Relaxed structures: Immm Na2PtO2(011) on R-3c Al2O3(01-12)

3 cells of Na2PtO2(011) on 2 of Al2O3(01-12), with [3-11] along [20-2-1]; the film is strained by +1.0% and −1.6% in the plane and +1.1% along its normal. The learned potential PET-MAD placed the film on the substrate, for up to three pairs of terminations. DFT then relaxed up to 6 Å on each side of the interface, with the rest of the substrate held and the rest of the film rigid, and the same atoms of each slab alone.

The interface (40 Al, 30 Na, 90 O and 15 Pt atoms), relaxed in r2SCAN+rVV10:
175
Lattice="4.7491 5.1145 0 -4.7491 5.1145 0 0 0 50.4" pbc="T T F"
O -0.766 3.574 6.78
O -1.608 6.132 6.779
O 3.141 6.132 6.779
O -0.766 8.689 6.78
Al -2.239 2.68 7.187
Al -0.135 5.237 7.187
Al 4.614 5.237 7.187
Al -2.239 7.795 7.187
O 0.93 1.597 7.693
O -3.304 4.154 7.693
O 1.445 4.154 7.693
O 0.93 6.712 7.693
Al 0.019 3.032 8.469
Al -2.392 5.589 8.468
Al 2.357 5.589 8.468
Al 0.019 8.146 8.469
O -1.639 2.291 8.918
O -0.735 4.849 8.919
O 4.014 4.849 8.919
O -1.639 7.406 8.918
O 0.736 3.118 10.195
O -3.111 5.676 10.194
O 1.638 5.676 10.194
O 0.736 8.232 10.195
Al -0.001 4.905 10.582
Al -2.373 7.463 10.58
Al 2.376 7.462 10.58
Al -0.001 10.02 10.582
O -0.92 1.233 11.288
O -1.454 3.791 11.288
O 3.295 3.791 11.288
O -0.92 6.348 11.288
Al 0 2.676 11.996
Al -2.375 5.233 11.996
Al 2.375 5.233 11.996
Al 0 7.79 11.996
O 1.647 1.909 12.352
O -4.022 4.466 12.352
O 0.727 4.466 12.352
O 1.647 7.023 12.352
O -0.727 2.763 13.697
O -1.647 5.32 13.697
O 3.102 5.32 13.697
O -0.727 7.878 13.697
Al 0 4.553 14.052
Al -2.374 7.11 14.052
Al 2.374 7.11 14.052
Al 0 9.668 14.052
O 1.454 3.438 14.76
O -3.829 5.995 14.76
O 0.92 5.995 14.76
O 1.454 8.553 14.76
Al 0 2.323 15.468
Al -2.374 4.881 15.468
Al 2.374 4.881 15.468
Al 0 7.438 15.468
O -0.727 4.114 15.823
O -1.647 6.671 15.823
O 3.102 6.671 15.823
O -0.727 9.228 15.823
O 0.727 2.411 17.169
O -3.102 4.968 17.169
O 1.647 4.968 17.169
O 0.727 7.525 17.169
Al 0 4.201 17.524
Al -2.374 6.758 17.524
Al 2.374 6.758 17.524
Al 0 9.315 17.524
O -1.453 3.083 18.218
O -0.921 5.641 18.213
O 3.83 5.644 18.215
O -1.454 8.202 18.203
Al 0.001 1.963 18.943
Al -2.381 4.528 18.916
Al 2.378 4.523 18.915
Al -0.005 7.079 18.938
O 0.734 3.758 19.325
O -3.103 6.312 19.333
O 1.636 6.304 19.329
O 0.746 8.863 19.323
O -0.76 2.027 20.606
O -1.635 4.579 20.574
O 3.124 4.564 20.563
O -0.717 7.162 20.595
Al 0.014 3.865 21.037
Al -2.298 6.408 21.05
Al 0.012 8.853 21.046
Al 2.315 6.396 21.059
O 1.441 2.691 21.788
O -3.833 5.234 21.846
O 0.949 5.245 21.869
O 1.436 7.818 21.871
Al -2.271 4.173 22.243
Al 2.493 4.156 22.2
Al -0.126 1.648 22.307
O -0.774 3.325 22.738
O -1.6 5.822 22.721
O 3.153 5.82 22.72
Al -0.064 6.763 22.831
O -0.803 8.447 22.775
Na 0.14 9.928 24.462
Na -1.225 4.765 24.736
O 0.31 6.56 24.657
Na 1.96 4.956 24.773
O -2.961 6.36 25.315
O 3.489 6.374 25.459
Pt -1.32 7.512 25.761
Pt 1.874 7.576 25.758
Pt 0.283 2.395 26.024
O 0.256 8.691 26.343
O -1.377 3.519 26.635
O 1.947 3.516 26.579
Na -2.944 5.099 27.226
Na 0.267 5.094 27.28
Na 3.509 5.07 27.294
Na 0.273 7.974 28.648
Na 1.851 2.836 28.733
Na -1.309 2.844 28.758
O -2.901 4.409 29.427
O 0.272 4.407 29.436
O 3.439 4.397 29.447
Pt 0.27 0.448 30.045
Pt -1.313 5.563 30.045
Pt 1.853 5.563 30.045
O -1.313 1.582 30.677
O -2.897 6.697 30.677
O 0.27 6.697 30.677
Na -2.894 3.142 31.361
Na 0.272 3.142 31.361
Na -1.311 8.257 31.361
Na -2.896 6.038 32.861
Na 0.27 6.038 32.861
Na 3.437 6.038 32.861
O 0.272 2.478 33.544
O -1.311 7.593 33.544
O 1.855 7.593 33.544
Pt -1.313 3.612 34.174
Pt 1.853 3.612 34.174
Pt 0.27 8.727 34.174
O -2.897 4.746 34.806
O 0.27 4.747 34.806
O 3.436 4.747 34.806
Na 0.272 1.192 35.49
Na -1.311 6.306 35.49
Na 1.855 6.306 35.49
Na -2.896 4.087 36.99
Na 0.271 4.087 36.99
Na 3.437 4.087 36.99
O 0.272 0.528 37.673
O -1.311 5.643 37.673
O 1.855 5.643 37.673
Pt -1.313 1.662 38.304
Pt -2.896 6.776 38.304
Pt 0.27 6.776 38.304
O 0.27 2.796 38.935
O -1.313 7.911 38.935
O 1.853 7.911 38.935
Na -1.314 4.379 39.617
Na 1.853 4.379 39.617
Na 0.27 9.494 39.617
Na 0.258 2.181 41.102
Na -1.325 7.296 41.102
Na 1.841 7.296 41.102
O -1.321 3.753 41.814
O 1.845 3.753 41.814
O 0.262 8.867 41.814
Pt -2.904 4.904 42.433
Pt 0.262 4.904 42.433
Pt 3.428 4.904 42.433
O 0.263 0.935 43.067
O -1.32 6.049 43.067
O 1.846 6.049 43.067
Na -1.317 2.444 43.659
Na 1.849 2.444 43.659
Na 0.266 7.559 43.659

The strained slab of Immm Na2PtO2(011) alone (30 Na, 30 O and 15 Pt atoms), relaxed in r2SCAN+rVV10:
75
Lattice="4.7491 5.1145 0 -4.7491 5.1145 0 0 0 32" pbc="T T F"
Na -1.331 4.799 6.515
Na 1.835 4.799 6.515
Na 0.252 9.914 6.515
O -2.914 6.294 7.105
O 0.252 6.294 7.105
O 3.418 6.294 7.105
Pt 0.252 2.336 7.722
Pt -1.331 7.45 7.722
Pt 1.835 7.45 7.722
O -1.331 3.49 8.351
O 1.835 3.49 8.351
O 0.252 8.604 8.351
Na -2.914 5.054 9.079
Na 0.252 5.054 9.079
Na 3.418 5.054 9.079
Na -1.332 2.845 10.544
Na 1.834 2.845 10.544
Na 0.251 7.96 10.544
O -2.916 4.407 11.257
O 0.25 4.407 11.257
O 3.416 4.407 11.257
Pt 0.25 0.452 11.862
Pt -1.333 5.566 11.862
Pt 1.833 5.566 11.862
O -1.334 1.586 12.494
O -2.917 6.701 12.494
O 0.249 6.701 12.494
Na -2.915 3.146 13.178
Na 0.251 3.146 13.178
Na -1.332 8.261 13.178
Na -2.916 6.041 14.678
Na 0.25 6.041 14.678
Na 3.416 6.041 14.678
O 0.251 2.482 15.361
O -1.332 7.596 15.361
O 1.835 7.596 15.361
Pt -1.333 3.616 15.991
Pt 1.833 3.616 15.991
Pt 0.25 8.73 15.991
O -2.917 4.75 16.623
O 0.249 4.75 16.623
O 3.415 4.75 16.623
Na 0.251 1.196 17.308
Na -1.332 6.31 17.308
Na 1.834 6.31 17.308
Na -2.916 4.091 18.808
Na 0.25 4.091 18.808
Na 3.416 4.091 18.808
O 0.251 0.532 19.49
O -1.332 5.646 19.49
O 1.834 5.646 19.49
Pt -1.333 1.665 20.121
Pt -2.916 6.78 20.121
Pt 0.25 6.78 20.121
O 0.249 2.8 20.753
O -1.334 7.914 20.753
O 1.832 7.914 20.753
Na -1.334 4.383 21.434
Na 1.832 4.383 21.434
Na 0.249 9.497 21.434
Na 0.238 2.185 22.919
Na -1.345 7.3 22.919
Na 1.821 7.3 22.919
O -1.341 3.757 23.631
O 1.825 3.757 23.631
O 0.242 8.871 23.631
Pt -2.925 4.908 24.25
Pt 0.241 4.908 24.25
Pt 3.407 4.908 24.25
O 0.243 0.938 24.884
O -1.341 6.053 24.884
O 1.825 6.053 24.884
Na -1.337 2.448 25.476
Na 1.829 2.448 25.476
Na 0.246 7.562 25.476
